Relaxed structures from a DFT study of a regular O atom near the interface of amorphous SiO2 on amorphous InGaZnO4

They can include metastable forms and reference structures, such as a clean host or a free molecule. Learned potentials proposed many of the starting structures, and made any amorphous part.

A reaction's end (Ga20HIn20O150Si35Zn20, charge +1), relaxed in r2SCAN:
246
Lattice="11 0 0 0 11 0 0 0 26.3236" pbc="T T T"
Si 9.357 10.128 0.08
O 4.777 10.253 0.082
O 7.67 9.979 0.203
O 6.737 1.882 0.412
O 9.8 0.587 0.467
Zn 0.564 5.704 0.468
O 1.619 7.441 0.538
Zn 8.843 2.173 0.62
O 4.682 3.764 0.565
Ga 6.296 0.146 0.73
O 2.193 2.474 0.696
O 2.115 10.376 0.807
O 9.659 5.921 0.878
In 5.496 5.781 0.951
O 6.784 7.424 1.149
O 10.103 9.07 1.101
In 8.843 7.527 1.719
Ga 0.988 8.766 1.844
Zn 3.028 3.864 1.938
In 1.886 0.998 2.173
O 9.036 3.265 2.195
O 1.094 4.724 2.163
O 6.029 10.779 2.492
O 4.307 5.412 2.663
Zn 4.588 9.391 2.711
Ga 10.701 3.627 2.838
O 2.717 8.462 2.858
O 10.876 7.487 3.036
O 0.735 10.253 3.119
O 5.982 2.839 3.16
O 0.446 2.022 3.301
O 3.489 10.938 3.333
O 3.134 2.547 3.44
H 7.225 8.166 3.448
O 8.087 8.63 3.414
Zn 7.845 2.539 3.486
Zn 3.672 6.988 3.742
Ga 5.506 4.486 3.794
Zn 0.821 5.928 3.824
Zn 7.392 10.412 3.866
In 5.002 1.221 4.014
O 6.94 5.63 3.968
O 8.55 0.884 4.241
Ga 2.218 9.868 4.176
O 5.196 8.194 4.273
O 10.386 4.557 4.472
In 10.633 0.64 4.646
In 9.91 8.132 4.775
O 2.39 6.165 4.926
Ga 2.535 2.215 5.17
In 8.444 4.945 5.33
Zn 6.545 7.102 5.277
O 6.139 10.898 5.28
O 1.726 0.555 5.402
O 4.752 4.636 5.471
O 7.284 3.185 5.574
O 8.482 7.002 5.744
O 2.643 9.016 5.714
O 10.432 9.846 5.68
O 4.237 1.907 5.916
Zn 5.016 9.357 5.971
O 0.145 7.022 6.119
O 10.108 1.89 6.302
O 1.85 3.573 6.258
Ga 3.123 4.995 6.293
In 7.932 1.287 6.386
Zn 10.871 3.683 6.351
Ga 1.863 7.537 6.516
Ga 5.624 3.549 6.756
O 6.147 7.939 7.041
O 9.438 4.821 7.256
In 2.016 10.493 7.284
O 2.974 6.398 7.447
O 8.138 10.521 7.473
O 6.127 1.866 7.609
Ga 10.044 6.62 7.579
Zn 10.017 9.835 7.591
O 4.243 10.167 7.577
Ga 4.502 0.992 7.679
O 6.586 4.954 7.664
O 3.989 3.921 7.905
Ga 7.498 8.855 7.923
O 2.733 1.284 8.202
O 9.197 8.122 8.239
O 1.54 8.62 8.172
Zn 10.358 1.667 8.346
O 8.49 2.255 8.443
O 0.293 10.991 8.422
Ga 2.386 3.052 8.465
Zn 5.671 6.599 8.495
Ga 7.95 4.059 8.606
O 0.543 3.264 8.736
O 0.372 6.14 8.818
Ga 6.813 1.495 9.414
In 2.284 6.978 9.419
O 4.329 7.651 9.521
O 6.842 9.099 9.633
O 5.028 0.734 9.679
Ga 10.771 4.656 9.708
In 4.758 9.628 9.779
O 6.618 3.327 9.922
Zn 4.822 4.099 9.874
O 8.937 4.95 9.909
Zn 0.903 9.659 9.989
O 3.112 3.05 10.253
O 6.273 6.133 10.458
O 3.484 5.564 10.591
O 2.826 10.138 10.725
O 7.667 0.722 10.844
O 10.303 10.376 10.836
In 8.356 9.665 10.945
In 3.124 1.141 10.983
O 1.376 8.023 11.093
Ga 7.928 5.866 11.236
O 9.761 2.561 11.408
O 0.533 4.983 11.351
Ga 4.761 6.744 11.363
Zn 2.362 4.282 11.553
O 8.961 7.325 11.668
Ga 10.563 0.934 11.827
In 7.729 2.663 11.834
O 1.261 1.637 11.962
O 4.755 8.532 12.043
O 5.693 2.523 12.34
In 0.138 6.928 12.364
Zn 10.555 3.861 12.641
O 7.607 4.654 12.586
In 2.689 8.957 12.741
O 7.58 9.502 12.865
O 3.592 1.119 13.053
O 4.566 5.739 13.088
O 9.909 0.083 13.398
O 2.188 6.885 13.393
Si 5.096 1.551 13.532
O 2.451 4.186 13.476
Ga 5.75 9.214 13.541
Zn 8.512 7.91 13.568
O 5.92 0.151 13.659
O 10.221 5.529 13.652
O 10.408 8.424 13.691
O 1.362 10.209 13.739
Zn 7.898 0.219 13.803
In 5.957 4.234 13.909
Si 3.111 5.641 13.911
In 1.889 2.042 13.995
O 8.203 2.125 14.021
Si 10.829 9.924 14.134
O 10.843 2.7 14.152
O 6.625 7.748 14.381
O 4.068 9.22 14.512
O 5.087 2.549 14.776
Si 9.452 2.575 14.989
Si 9.751 5.483 15.201
O 8.647 6.681 15.414
O 9.078 4.057 15.542
O 6.363 5.305 15.548
O 3.426 5.662 15.495
Si 6.99 6.746 15.622
O 10.374 10.066 15.698
O 2.114 2.047 15.967
O 0.037 5.711 16.134
Si 4.042 9.696 16.082
O 9.704 1.576 16.229
O 5.382 10.579 16.273
O 7.896 10.773 16.442
O 2.735 10.538 16.487
Si 9.501 0.029 16.654
Si 3.595 5.118 17.019
O 6.63 7.436 17.032
Si 2.469 1.022 17.13
O 4.405 3.744 17.064
O 4.19 8.464 17.104
Si 6.512 0.181 17.236
O 6.315 1.78 17.38
O 2.094 4.943 17.626
Si 0.585 5.521 17.631
Si 4.969 2.525 17.932
Si 5.243 7.509 17.873
O 3.79 1.419 18.002
O 4.453 6.113 17.974
O 1.258 0.955 18.197
O 9.916 10.776 18.184
O 0.587 7.005 18.285
O 10.593 4.558 18.483
O 6.479 10.531 18.72
Si 10.922 0.724 19.043
O 10.075 2.081 19.294
O 5.729 8.076 19.321
O 5.37 3.081 19.41
O 2.628 8.097 19.615
Si 1.173 7.389 19.725
Si 10.352 3.592 19.755
Si 5.875 9.602 19.891
O 4.355 9.971 20.332
O 3.137 4.026 20.411
O 0.306 0.049 20.451
O 0.185 8.416 20.489
O 1.346 6.042 20.591
O 0.668 3.529 20.682
Si 4.716 3.848 20.653
O 9.124 4.137 20.692
O 5.29 5.355 20.861
Si 3.357 8.824 20.873
Si 1.795 4.583 21.087
O 6.733 9.744 21.247
Si 0.638 9.741 21.319
O 2.204 9.581 21.716
O 4.087 7.662 21.762
O 4.955 3.007 22.017
Si 5.048 6.397 22.07
Si 8.838 3.946 22.269
O 6.521 6.937 22.427
O 7.534 3.044 22.526
O 1.965 4.705 22.687
O 10.854 9.838 22.709
O 6.077 0.819 22.841
O 8.937 8.04 22.84
Si 6.767 10.356 22.762
Si 6.106 2.417 22.976
O 10.163 3.349 22.975
O 8.591 5.389 23.061
O 8.35 10.617 23.053
Si 7.896 6.88 23.221
O 4.418 5.548 23.335
Si 9.454 9.495 23.379
Si 2.978 5.005 23.891
O 6.136 9.367 23.857
O 5.786 2.85 24.512
Si 10.617 3.349 24.534
O 0.783 2.259 24.774
O 3.021 3.619 24.752
O 2.437 6.255 24.796
O 7.636 6.922 24.835
O 9.704 9.475 24.968
O 3.031 0.856 25.127
O 10.986 4.84 25.097
O 2.884 9.02 25.081
O 9.188 3.103 25.309
Si 2.285 2.306 25.397
In 8.754 5.198 25.527
In 6.253 8.434 25.647
Si 2.829 7.519 25.734
Si 3.185 10.414 25.895
Si 5.971 3.198 26.076
O 4.388 7.265 26.227
O 6.932 4.519 26.286

A reaction's end (Ga20HIn20O150Si35Zn20, charge +1), relaxed in HSE06:
246
Lattice="11 0 0 0 11 0 0 0 26.3236" pbc="T T T"
O 4.801 10.264 0.007
Si 9.308 10.033 0.097
O 7.609 9.852 0.198
O 6.761 1.844 0.374
O 9.677 0.505 0.477
O 4.678 3.653 0.504
Zn 8.858 2.154 0.635
Zn 0.493 5.747 0.554
O 1.622 7.455 0.552
Ga 6.313 0.123 0.732
O 2.18 2.505 0.732
In 5.347 5.649 0.82
O 2.163 10.423 0.826
O 9.571 5.998 0.915
O 10.083 9.013 1.121
O 6.712 7.315 1.283
Ga 0.982 8.745 1.907
In 8.912 7.519 1.997
Zn 2.921 3.877 2.051
H 6.339 7.675 2.103
In 1.887 1.009 2.201
O 9.021 3.223 2.223
O 1.027 4.733 2.216
O 6.041 10.758 2.476
O 4.317 5.364 2.619
Zn 4.551 9.439 2.777
Ga 10.664 3.606 2.893
O 2.679 8.475 2.876
O 10.91 7.482 3.095
O 0.732 10.259 3.127
O 5.985 2.821 3.186
O 0.407 1.99 3.299
O 3.471 10.964 3.351
O 3.098 2.535 3.472
Zn 7.846 2.476 3.529
O 8.18 8.542 3.633
Zn 3.643 6.964 3.709
Ga 5.552 4.497 3.791
O 7.011 5.599 3.947
Zn 7.377 10.277 3.9
In 5.02 1.203 4.029
Zn 0.758 5.905 3.966
O 5.174 8.136 4.127
Ga 2.203 9.889 4.209
O 8.529 0.81 4.306
O 10.341 4.522 4.519
In 10.628 0.625 4.673
In 9.941 8.202 4.839
O 2.421 6.128 4.918
Zn 6.83 7.379 4.905
Ga 2.564 2.204 5.214
O 6.041 10.794 5.228
O 1.75 0.551 5.411
O 4.757 4.574 5.448
In 8.392 4.941 5.416
O 7.298 3.148 5.586
O 2.718 9.004 5.706
O 10.662 9.837 5.747
O 8.59 6.964 5.832
O 4.273 1.898 5.922
Zn 4.973 9.275 5.975
O 0.204 7.004 6.089
O 10.142 1.866 6.33
O 1.869 3.574 6.266
Ga 3.154 4.987 6.287
In 7.989 1.302 6.43
Zn 10.88 3.669 6.375
Ga 1.904 7.544 6.521
Ga 5.626 3.509 6.746
O 6.209 7.946 6.93
O 9.456 4.797 7.29
In 2.003 10.489 7.286
O 8.207 10.467 7.332
O 3.008 6.392 7.441
Ga 10.033 6.626 7.52
O 6.14 1.82 7.616
O 6.602 4.907 7.648
Zn 10.063 9.819 7.623
O 4.228 10.15 7.604
Ga 4.504 0.965 7.669
O 4.001 3.904 7.904
Ga 7.519 8.852 7.864
O 2.735 1.287 8.148
O 9.213 8.123 8.241
O 1.566 8.616 8.152
Zn 10.381 1.667 8.393
Zn 5.682 6.622 8.386
O 8.495 2.236 8.453
Ga 2.398 3.039 8.47
O 0.319 10.984 8.482
Ga 7.951 4.035 8.621
O 0.56 3.274 8.743
O 0.377 6.161 8.781
Ga 6.764 1.504 9.435
In 2.289 6.987 9.403
O 4.349 7.65 9.493
O 6.85 9.166 9.563
O 4.998 0.731 9.69
Ga 10.778 4.692 9.672
In 4.745 9.627 9.745
Zn 4.815 4.102 9.848
O 6.612 3.324 9.926
O 8.944 4.911 9.922
Zn 0.907 9.672 10.037
O 3.109 3.027 10.257
O 6.29 6.146 10.42
O 3.486 5.57 10.564
O 2.84 10.137 10.75
O 7.649 0.734 10.833
In 8.326 9.701 10.916
O 10.279 10.369 10.87
In 3.137 1.134 11.027
O 1.375 8.005 11.088
Ga 7.927 5.848 11.219
O 0.525 4.985 11.331
Ga 4.777 6.742 11.318
O 9.765 2.515 11.443
Zn 2.359 4.298 11.527
O 8.97 7.285 11.673
In 7.742 2.65 11.842
Ga 10.574 0.906 11.885
O 1.274 1.595 12.004
O 4.747 8.504 12.046
O 5.716 2.499 12.34
In 0.123 6.92 12.359
Zn 10.562 3.85 12.627
O 7.592 4.637 12.566
In 2.692 8.92 12.743
O 7.564 9.495 12.823
O 3.606 1.145 13.082
O 4.564 5.722 13.064
O 9.921 0.046 13.444
O 2.19 6.867 13.377
Si 5.121 1.549 13.541
O 2.458 4.179 13.454
Zn 8.502 7.907 13.539
Ga 5.746 9.205 13.53
O 5.926 0.14 13.669
O 10.238 5.508 13.657
O 10.395 8.39 13.712
Zn 7.904 0.193 13.817
O 1.361 10.132 13.757
In 5.96 4.24 13.889
Si 3.118 5.631 13.891
In 1.909 2.076 14.011
O 8.229 2.101 14.012
O 10.858 2.693 14.15
Si 10.834 9.877 14.168
O 6.648 7.774 14.4
O 4.072 9.224 14.508
O 5.131 2.558 14.771
Si 9.467 2.556 14.981
Si 9.752 5.462 15.198
O 8.648 6.653 15.409
O 9.086 4.033 15.535
O 6.352 5.318 15.516
O 3.416 5.647 15.476
Si 7.002 6.742 15.617
O 10.374 10.031 15.732
O 2.1 2.008 15.978
O 0.021 5.696 16.148
Si 4.046 9.691 16.077
O 9.722 1.557 16.218
O 5.376 10.586 16.272
O 7.896 10.784 16.442
O 2.74 10.517 16.516
Si 9.502 0.021 16.661
O 4.382 3.734 17.049
Si 3.584 5.113 17
O 6.646 7.409 17.038
Si 2.458 1 17.149
O 4.211 8.45 17.079
Si 6.507 0.184 17.229
O 6.299 1.778 17.389
O 2.088 4.947 17.615
Si 0.58 5.522 17.637
Si 4.951 2.524 17.923
O 4.448 6.105 17.95
Si 5.25 7.492 17.855
O 3.776 1.419 18.012
O 1.253 0.933 18.225
O 9.897 10.797 18.2
O 0.592 7.01 18.279
O 10.595 4.574 18.512
O 6.474 10.52 18.702
Si 10.908 0.732 19.062
O 10.078 2.1 19.32
O 5.72 8.065 19.303
O 5.349 3.102 19.391
O 2.625 8.117 19.609
Si 1.179 7.396 19.715
Si 10.346 3.611 19.781
Si 5.884 9.585 19.867
O 4.378 9.962 20.348
O 3.121 4.008 20.445
O 0.265 0.048 20.475
O 0.188 8.413 20.482
Si 4.705 3.853 20.642
O 1.366 6.049 20.576
O 0.655 3.544 20.712
O 9.135 4.176 20.733
O 5.257 5.366 20.848
Si 3.353 8.835 20.868
Si 1.785 4.595 21.097
O 6.783 9.722 21.194
Si 0.626 9.734 21.319
O 2.198 9.601 21.7
O 4.062 7.665 21.761
O 4.985 3.013 21.993
Si 5.016 6.399 22.059
Si 8.84 3.971 22.305
O 6.489 6.922 22.433
O 7.562 3.03 22.518
O 6.108 0.81 22.746
O 1.933 4.743 22.696
O 10.85 9.777 22.717
Si 6.787 10.347 22.697
Si 6.132 2.397 22.93
O 8.902 8.001 22.89
O 10.167 3.408 23.025
O 8.358 10.583 23.047
O 8.529 5.384 23.145
O 4.393 5.553 23.326
Si 7.832 6.875 23.27
Si 9.448 9.457 23.391
O 6.104 9.375 23.77
Si 2.951 5.036 23.889
O 5.804 2.787 24.47
Si 10.608 3.408 24.585
O 0.771 2.318 24.829
O 2.993 3.667 24.768
O 2.437 6.3 24.785
O 7.514 6.942 24.883
O 9.688 9.429 24.978
O 3.022 0.905 25.141
O 2.876 9.054 25.093
O 10.947 4.901 25.157
Si 2.279 2.353 25.437
O 9.189 3.147 25.36
In 8.723 5.23 25.576
In 6.153 8.489 25.564
Si 2.802 7.554 25.733
Si 3.187 10.458 25.895
Si 5.985 3.134 26.027
O 6.883 4.509 26.231
O 4.391 7.284 26.206

A reaction's end (Ga20HIn20O150Si35Zn20, charge +1), relaxed in HSE06:
246
Lattice="11 0 0 0 11 0 0 0 26.3236" pbc="T T T"
Si 9.298 10.034 0.103
O 7.602 9.896 0.188
O 6.743 1.845 0.317
O 4.65 10.254 0.262
O 9.713 0.5 0.471
O 4.676 3.678 0.513
O 1.571 7.434 0.53
Zn 8.842 2.132 0.613
Zn 0.467 5.741 0.595
Ga 6.297 0.138 0.709
O 2.164 2.484 0.731
In 5.407 5.691 0.844
O 1.986 10.405 0.796
O 9.556 5.963 0.998
O 6.698 7.337 1.171
O 9.999 8.993 1.161
In 8.71 7.509 1.948
Ga 0.895 8.722 1.891
Zn 2.983 3.833 2.007
In 1.822 0.997 2.183
O 9.036 3.165 2.23
O 1.049 4.705 2.234
Zn 4.454 9.526 2.332
O 6.085 10.868 2.475
O 4.328 5.322 2.613
H 5.883 7.693 2.758
O 2.65 8.484 2.789
Ga 10.671 3.595 2.894
O 10.918 7.457 3.079
O 6.019 2.826 3.213
O 0.713 10.229 3.179
O 3.458 10.961 3.22
O 0.418 1.984 3.348
Zn 7.865 2.419 3.538
O 3.126 2.518 3.476
Zn 3.582 6.948 3.504
O 5.316 8.024 3.49
O 8.184 8.535 3.695
Ga 5.575 4.501 3.788
Zn 7.349 10.271 3.883
In 4.995 1.187 3.973
O 7.011 5.643 3.99
Zn 0.769 5.898 3.967
Ga 2.273 9.869 4.149
O 8.538 0.774 4.369
O 10.344 4.507 4.523
In 10.655 0.583 4.694
In 10.008 8.21 4.798
O 2.485 6.162 4.882
Zn 6.904 7.423 4.921
Ga 2.588 2.203 5.215
O 5.947 10.714 5.162
O 1.821 0.515 5.408
O 4.788 4.558 5.444
In 8.411 4.937 5.414
O 7.335 3.138 5.614
O 2.932 8.971 5.599
O 10.727 9.81 5.795
O 4.298 1.894 5.934
O 8.685 6.957 5.858
O 0.3 6.992 6.043
Zn 4.919 9.408 6.094
O 1.882 3.603 6.216
Ga 3.182 4.973 6.242
O 10.216 1.832 6.366
Zn 10.899 3.658 6.363
Ga 2.028 7.545 6.426
In 8.059 1.315 6.474
Ga 5.647 3.477 6.732
O 6.18 7.98 6.777
O 9.479 4.787 7.29
O 8.197 10.425 7.292
In 1.986 10.514 7.29
O 3.233 6.434 7.372
Ga 10.067 6.638 7.446
O 6.156 1.791 7.628
O 6.566 4.919 7.635
Zn 10.055 9.8 7.641
Ga 4.477 1.016 7.728
O 4.173 10.199 7.696
Ga 7.514 8.802 7.841
O 4.011 3.92 7.918
O 1.633 8.59 8.014
Zn 5.318 6.601 8.062
O 2.702 1.336 8.171
O 9.213 8.097 8.24
Zn 10.428 1.68 8.435
O 8.527 2.248 8.452
Ga 2.431 3.089 8.546
O 0.322 10.951 8.528
Ga 7.948 4.06 8.609
O 0.425 6.162 8.716
O 0.587 3.298 8.778
Ga 6.773 1.504 9.441
In 2.272 7.058 9.371
O 4.361 7.677 9.461
O 6.844 9.157 9.53
Ga 10.767 4.739 9.648
O 4.99 0.758 9.726
In 4.755 9.647 9.804
O 6.654 3.315 9.925
Zn 4.897 4.211 9.888
O 8.933 4.954 9.905
Zn 0.904 9.768 10.13
O 3.172 3.085 10.308
O 6.185 5.988 10.505
O 3.39 5.658 10.56
O 7.64 0.716 10.833
O 2.837 10.175 10.789
In 8.315 9.677 10.91
O 10.248 10.405 10.904
In 3.163 1.18 11.063
O 1.339 8.053 11.063
Ga 7.877 5.836 11.22
O 0.484 5.022 11.324
Ga 4.734 6.758 11.314
O 9.747 2.533 11.445
Zn 2.328 4.35 11.529
O 8.905 7.3 11.655
In 7.727 2.643 11.848
Ga 10.558 0.94 11.917
O 1.27 1.612 12.004
O 4.739 8.529 12.031
O 5.7 2.5 12.339
In 0.103 6.944 12.345
Zn 10.511 3.888 12.626
O 7.62 4.626 12.594
In 2.683 8.943 12.762
O 7.542 9.507 12.82
O 3.594 1.167 13.12
O 4.532 5.735 13.068
O 2.17 6.897 13.372
O 9.907 0.068 13.466
O 2.417 4.213 13.46
Zn 8.475 7.905 13.534
Ga 5.739 9.219 13.538
Si 5.116 1.569 13.562
O 5.913 0.154 13.694
O 10.222 5.54 13.663
O 10.362 8.407 13.683
Zn 7.891 0.2 13.811
O 1.338 10.136 13.762
In 5.956 4.27 13.885
Si 3.091 5.657 13.9
In 1.889 2.119 14.017
O 8.211 2.104 14.021
O 10.833 2.705 14.136
Si 10.811 9.883 14.17
O 6.639 7.784 14.404
O 4.073 9.228 14.516
O 5.141 2.59 14.779
Si 9.454 2.557 14.986
Si 9.741 5.473 15.206
O 8.634 6.661 15.425
O 9.082 4.038 15.539
O 6.332 5.339 15.524
O 3.393 5.674 15.484
Si 6.989 6.759 15.631
O 10.346 10.01 15.73
O 2.086 2.03 15.982
Si 4.045 9.694 16.09
O 9.715 1.543 16.212
O 0.015 5.708 16.15
O 5.384 10.566 16.312
O 2.743 10.538 16.494
O 7.888 10.774 16.501
Si 9.496 0.008 16.673
O 4.37 3.748 17.039
Si 3.576 5.13 17.006
O 6.628 7.435 17.046
Si 2.461 1.013 17.14
O 4.179 8.448 17.092
Si 6.5 0.181 17.28
O 6.295 1.78 17.396
O 2.081 4.968 17.624
Si 0.566 5.522 17.642
Si 4.949 2.542 17.915
Si 5.235 7.507 17.871
O 3.778 1.433 18.002
O 4.447 6.11 17.96
O 1.268 0.921 18.222
O 9.925 10.761 18.198
O 0.545 6.998 18.309
O 10.593 4.54 18.491
O 6.452 10.547 18.771
Si 10.928 0.703 19.058
O 10.086 2.062 19.293
O 5.704 8.082 19.317
O 5.349 3.13 19.376
O 2.581 8.09 19.637
Si 1.129 7.379 19.748
Si 10.356 3.57 19.757
Si 5.84 9.593 19.917
O 3.134 4.058 20.437
O 4.317 9.954 20.351
O 0.291 0.032 20.472
O 0.146 8.403 20.518
Si 4.714 3.867 20.64
O 1.306 6.031 20.608
O 0.672 3.507 20.681
O 9.131 4.102 20.696
O 5.298 5.364 20.872
Si 3.317 8.811 20.889
Si 1.774 4.579 21.098
Si 0.603 9.724 21.345
O 6.681 9.697 21.288
O 2.167 9.559 21.744
O 4.055 7.648 21.766
O 4.98 2.985 21.965
Si 5.02 6.393 22.081
Si 8.834 3.92 22.269
O 7.558 2.975 22.506
O 6.473 6.948 22.483
O 1.921 4.692 22.698
O 10.808 9.825 22.728
O 6.054 0.79 22.827
O 8.915 7.998 22.847
Si 6.717 10.318 22.798
Si 6.112 2.386 22.933
O 10.162 3.378 23.011
O 8.538 5.358 23.023
O 8.298 10.55 23.109
Si 7.877 6.835 23.219
O 4.377 5.529 23.324
Si 9.423 9.445 23.407
Si 2.934 5.018 23.889
O 6.048 9.39 23.928
O 5.766 2.84 24.451
Si 10.589 3.396 24.574
O 0.754 2.307 24.827
O 2.978 3.652 24.779
O 2.4 6.294 24.75
O 7.631 6.881 24.837
O 9.677 9.392 24.995
O 2.842 9.043 25.108
O 3 0.878 25.161
O 10.921 4.886 25.17
O 9.17 3.13 25.345
Si 2.26 2.336 25.434
In 8.74 5.219 25.626
In 6.265 8.351 25.642
Si 2.771 7.527 25.725
Si 3.092 10.435 25.931
Si 5.966 3.155 26.011
O 6.892 4.496 26.231
O 4.335 7.253 26.215
